Relaxed surfaces of Mg2VO3 (P-3m1)

Miller indices refer to the conventional cell with roughly a = 3.0 Å, c = 7.4 Å. A slab's termination, or an adsorbate's site, needn't be the most stable one. Unless it was free, the lattice is the bulk crystal's, which may come from another functional.

A (10-12) slab with H2O added as an adsorbate (2 H, 16 Mg, 25 O and 8 V atoms), relaxed in r2SCAN with the first 24 atoms held:
51
Lattice="5.9202 0 0 2.9601 9.0561 0 0 0 20.9795" pbc="T T F"
O 4.408 7.47 6.015
O 7.368 7.47 6.015
O 1.45 1.593 6.094
O 4.411 1.593 6.094
Mg 2.946 3.045 6.109
Mg 5.907 3.045 6.109
O 4.436 4.532 6.058
O 7.396 4.532 6.058
Mg 2.951 6.011 6.086
Mg 5.911 6.011 6.086
V 5.855 9.049 6.089
V 8.815 9.049 6.089
O 0.036 0.099 8.188
O 2.997 0.099 8.188
Mg 1.482 1.576 8.177
Mg 4.442 1.576 8.177
O 2.953 3.067 8.204
O 5.913 3.067 8.204
Mg 4.439 4.543 8.179
Mg 7.399 4.543 8.179
O 2.988 6.006 8.163
O 5.948 6.006 8.163
V 4.507 7.58 8.168
V 7.467 7.58 8.168
Mg 2.961 0.09 10.299
Mg 5.919 0.092 10.3
O 1.479 1.566 10.273
O 4.441 1.56 10.269
Mg 2.946 3.054 10.298
Mg 5.92 3.062 10.301
O 4.414 4.524 10.287
O 7.38 4.553 10.286
V 2.941 6.08 10.334
V 5.846 6.109 10.309
O 4.411 7.683 10.318
O 7.392 7.655 10.313
O 2.959 0.105 12.414
O 5.915 0.106 12.42
Mg 1.477 1.6 12.371
Mg 4.436 1.602 12.37
O 2.963 3.039 12.354
O 5.903 3.063 12.359
V 4.404 4.669 12.41
O 5.919 6.225 12.434
Mg 4.448 7.697 12.4
Mg 7.396 7.677 12.382
V 7.425 4.617 12.455
O 2.992 6.227 12.485
H 6.123 4.341 14.552
O 7.097 4.448 14.623
H 7.222 5.276 15.098

A (10-12) slab with H2O added as an adsorbate (2 H, 16 Mg, 25 O and 8 V atoms), relaxed in r2SCAN with the first 24 atoms held:
51
Lattice="5.9202 0 0 2.9601 9.0561 0 0 0 20.9795" pbc="T T F"
O 4.408 7.47 6.015
O 7.368 7.47 6.015
O 1.45 1.593 6.094
O 4.411 1.593 6.094
Mg 2.946 3.045 6.109
Mg 5.907 3.045 6.109
O 4.436 4.532 6.058
O 7.396 4.532 6.058
Mg 2.951 6.011 6.086
Mg 5.911 6.011 6.086
V 5.855 9.049 6.089
V 8.815 9.049 6.089
O 0.036 0.099 8.188
O 2.997 0.099 8.188
Mg 1.482 1.576 8.177
Mg 4.442 1.576 8.177
O 2.953 3.067 8.204
O 5.913 3.067 8.204
Mg 4.439 4.543 8.179
Mg 7.399 4.543 8.179
O 2.988 6.006 8.163
O 5.948 6.006 8.163
V 4.507 7.58 8.168
V 7.467 7.58 8.168
Mg 2.967 0.088 10.303
Mg 5.915 0.087 10.305
O 1.483 1.568 10.272
O 4.451 1.567 10.276
Mg 2.957 3.059 10.295
Mg 5.919 3.058 10.298
O 4.404 4.533 10.285
O 7.364 4.535 10.287
V 2.889 6.113 10.313
V 5.857 6.111 10.307
O 4.407 7.686 10.315
O 7.376 7.685 10.336
O 2.957 0.115 12.395
Mg 1.504 1.603 12.362
Mg 4.443 1.605 12.359
O 2.987 3.048 12.374
O 5.949 3.045 12.377
V 1.539 4.641 12.383
V 4.499 4.642 12.382
Mg 4.463 7.675 12.366
O 5.947 0.128 12.469
O 3.003 6.215 12.461
O 5.936 6.204 12.456
Mg 7.37 7.657 12.492
H 8.444 8.66 14.122
O 7.81 8.077 14.613
H 2.426 7.37 14.987

A (10-12) slab with NH3 added as an adsorbate (3 H, 16 Mg, 1 N, 24 O and 8 V atoms, net moment 0.1 μB), relaxed in r2SCAN with the first 24 atoms held:
52
Lattice="5.9202 0 0 2.9601 9.0561 0 0 0 20.9795" pbc="T T F"
O 4.408 7.47 6.015
O 7.368 7.47 6.015
O 1.45 1.593 6.094
O 4.411 1.593 6.094
Mg 2.946 3.045 6.109
Mg 5.907 3.045 6.109
O 4.436 4.532 6.058
O 7.396 4.532 6.058
Mg 2.951 6.011 6.086
Mg 5.911 6.011 6.086
V 5.855 9.049 6.089
V 8.815 9.049 6.089
O 0.036 0.099 8.188
O 2.997 0.099 8.188
Mg 1.482 1.576 8.177
Mg 4.442 1.576 8.177
O 2.953 3.067 8.204
O 5.913 3.067 8.204
Mg 4.439 4.543 8.179
Mg 7.399 4.543 8.179
O 2.988 6.006 8.163
O 5.948 6.006 8.163
V 4.507 7.58 8.168
V 7.467 7.58 8.168
Mg 2.964 0.091 10.299
Mg 5.919 0.092 10.299
O 1.483 1.565 10.271
O 4.443 1.563 10.271
Mg 2.946 3.061 10.306
Mg 5.922 3.064 10.305
O 4.411 4.525 10.296
O 7.373 4.55 10.284
V 2.926 6.092 10.322
V 5.854 6.106 10.314
O 4.416 7.682 10.313
O 7.385 7.664 10.31
O 2.962 0.103 12.415
O 5.919 0.101 12.417
Mg 1.481 1.59 12.357
Mg 4.444 1.598 12.37
O 2.968 3.037 12.376
O 5.924 3.042 12.368
V 4.447 4.664 12.408
O 5.925 6.229 12.438
Mg 4.447 7.691 12.395
Mg 7.402 7.674 12.384
V 7.43 4.622 12.478
O 2.996 6.227 12.466
N 1.52 4.494 14.671
H 2.287 3.892 14.967
H 6.566 4.067 14.973
H 7.538 5.372 15.17

A (10-12) slab with NH3 added as an adsorbate (3 H, 16 Mg, 1 N, 24 O and 8 V atoms, net moment 0.2 μB), relaxed in r2SCAN with the first 24 atoms held:
52
Lattice="5.9202 0 0 2.9601 9.0561 0 0 0 20.9795" pbc="T T F"
O 4.408 7.47 6.015
O 7.368 7.47 6.015
O 1.45 1.593 6.094
O 4.411 1.593 6.094
Mg 2.946 3.045 6.109
Mg 5.907 3.045 6.109
O 4.436 4.532 6.058
O 7.396 4.532 6.058
Mg 2.951 6.011 6.086
Mg 5.911 6.011 6.086
V 5.855 9.049 6.089
V 8.815 9.049 6.089
O 0.036 0.099 8.188
O 2.997 0.099 8.188
Mg 1.482 1.576 8.177
Mg 4.442 1.576 8.177
O 2.953 3.067 8.204
O 5.913 3.067 8.204
Mg 4.439 4.543 8.179
Mg 7.399 4.543 8.179
O 2.988 6.006 8.163
O 5.948 6.006 8.163
V 4.507 7.58 8.168
V 7.467 7.58 8.168
Mg 2.972 0.085 10.311
Mg 5.913 0.085 10.312
O 1.486 1.568 10.265
O 4.446 1.568 10.269
Mg 2.956 3.053 10.296
Mg 5.92 3.053 10.296
O 4.41 4.532 10.286
O 7.37 4.541 10.286
V 2.911 6.105 10.321
V 5.862 6.114 10.311
O 4.417 7.679 10.308
O 7.382 7.669 10.324
O 2.952 0.121 12.412
O 5.936 0.12 12.413
Mg 1.489 1.596 12.361
Mg 4.451 1.597 12.359
O 2.978 3.05 12.368
O 5.943 3.051 12.363
V 1.526 4.639 12.381
V 4.478 4.651 12.39
O 5.927 6.208 12.44
Mg 4.449 7.692 12.373
O 3.006 6.206 12.453
Mg 7.405 7.692 12.551
N 7.414 7.558 14.772
H 2.316 7.039 15.065
H 6.607 7.022 15.075
H 7.408 8.433 15.284

A (10-12) slab (16 Mg, 24 O and 8 V atoms), relaxed in r2SCAN with the first 24 atoms held:
48
Lattice="5.9202 0 0 2.9601 9.0561 0 0 0 20.9795" pbc="T T F"
O 4.408 7.47 6.015
O 7.368 7.47 6.015
O 1.45 1.593 6.094
O 4.411 1.593 6.094
Mg 2.946 3.045 6.109
Mg 5.907 3.045 6.109
O 4.436 4.532 6.058
O 7.396 4.532 6.058
Mg 2.951 6.011 6.086
Mg 5.911 6.011 6.086
V 5.855 9.049 6.089
V 8.815 9.049 6.089
O 0.036 0.099 8.188
O 2.997 0.099 8.188
Mg 1.482 1.576 8.177
Mg 4.442 1.576 8.177
O 2.953 3.067 8.204
O 5.913 3.067 8.204
Mg 4.439 4.543 8.179
Mg 7.399 4.543 8.179
O 2.988 6.006 8.163
O 5.948 6.006 8.163
V 4.507 7.58 8.168
V 7.467 7.58 8.168
Mg 2.961 0.093 10.3
Mg 5.921 0.093 10.3
O 1.486 1.568 10.275
O 4.447 1.568 10.276
Mg 2.957 3.058 10.302
Mg 5.917 3.058 10.302
O 4.405 4.534 10.29
O 7.364 4.536 10.291
V 2.894 6.111 10.31
V 5.853 6.112 10.31
O 4.411 7.685 10.317
O 7.371 7.684 10.317
O 2.963 0.104 12.422
O 5.923 0.104 12.422
Mg 1.492 1.591 12.37
Mg 4.452 1.592 12.371
O 2.988 3.044 12.383
O 5.949 3.044 12.382
V 1.542 4.643 12.39
V 4.502 4.644 12.389
Mg 4.446 7.682 12.393
Mg 7.406 7.682 12.393
O 2.99 6.222 12.465
O 5.95 6.222 12.465

A (10-12) slab (16 Mg, 24 O and 8 V atoms), relaxed in HSE06+D4 with the first 24 atoms held:
48
Lattice="5.9202 0 0 2.9601 9.0561 0 0 0 20.9795" pbc="T T F"
O 4.408 7.47 6.015
O 7.368 7.47 6.015
O 1.45 1.593 6.094
O 4.411 1.593 6.094
Mg 2.946 3.045 6.109
Mg 5.907 3.045 6.109
O 4.436 4.532 6.058
O 7.396 4.532 6.058
Mg 2.951 6.011 6.086
Mg 5.911 6.011 6.086
V 5.855 9.049 6.089
V 8.815 9.049 6.089
O 0.036 0.099 8.188
O 2.997 0.099 8.188
Mg 1.482 1.576 8.177
Mg 4.442 1.576 8.177
O 2.953 3.067 8.204
O 5.913 3.067 8.204
Mg 4.439 4.543 8.179
Mg 7.399 4.543 8.179
O 2.988 6.006 8.163
O 5.948 6.006 8.163
V 4.507 7.58 8.168
V 7.467 7.58 8.168
Mg 2.962 0.082 10.282
Mg 5.922 0.082 10.282
O 1.487 1.562 10.26
O 4.447 1.562 10.26
Mg 2.959 3.054 10.288
Mg 5.919 3.054 10.288
O 4.409 4.53 10.281
O 7.369 4.53 10.281
V 2.902 6.1 10.295
V 5.862 6.1 10.295
O 4.416 7.671 10.296
O 7.376 7.671 10.296
Mg 1.491 1.571 12.333
Mg 4.451 1.571 12.333
O 2.963 0.084 12.388
O 5.923 0.084 12.388
O 2.983 3.025 12.369
O 5.944 3.025 12.369
V 1.531 4.615 12.381
V 4.491 4.615 12.381
O 2.986 6.196 12.439
O 5.946 6.196 12.439
Mg 4.446 7.659 12.354
Mg 7.406 7.659 12.354

A (10-12) slab with H2O added as an adsorbate (2 H, 16 Mg, 25 O and 8 V atoms), relaxed in HSE06+D4 with the first 24 atoms held:
51
Lattice="5.9202 0 0 2.9601 9.0561 0 0 0 20.9795" pbc="T T F"
O 4.408 7.47 6.015
O 7.368 7.47 6.015
O 1.45 1.593 6.094
O 4.411 1.593 6.094
Mg 2.946 3.045 6.109
Mg 5.907 3.045 6.109
O 4.436 4.532 6.058
O 7.396 4.532 6.058
Mg 2.951 6.011 6.086
Mg 5.911 6.011 6.086
V 5.855 9.049 6.089
V 8.815 9.049 6.089
O 0.036 0.099 8.188
O 2.997 0.099 8.188
Mg 1.482 1.576 8.177
Mg 4.442 1.576 8.177
O 2.953 3.067 8.204
O 5.913 3.067 8.204
Mg 4.439 4.543 8.179
Mg 7.399 4.543 8.179
O 2.988 6.006 8.163
O 5.948 6.006 8.163
V 4.507 7.58 8.168
V 7.467 7.58 8.168
Mg 2.97 0.081 10.284
Mg 5.92 0.08 10.287
O 1.486 1.564 10.257
O 4.453 1.562 10.262
Mg 2.96 3.057 10.281
Mg 5.922 3.055 10.284
O 4.412 4.53 10.273
O 7.372 4.531 10.276
V 2.902 6.105 10.297
V 5.869 6.103 10.29
O 4.414 7.675 10.295
O 7.384 7.674 10.318
Mg 1.506 1.584 12.327
Mg 4.443 1.585 12.324
Mg 4.465 7.653 12.33
O 2.958 0.097 12.363
O 5.953 0.114 12.436
O 2.985 3.031 12.362
O 5.947 3.028 12.364
V 1.532 4.613 12.372
V 4.492 4.614 12.37
O 3.002 6.19 12.437
O 5.934 6.179 12.431
Mg 7.366 7.632 12.449
H 8.463 8.651 14.036
O 7.845 8.081 14.562
H 2.463 7.374 14.921
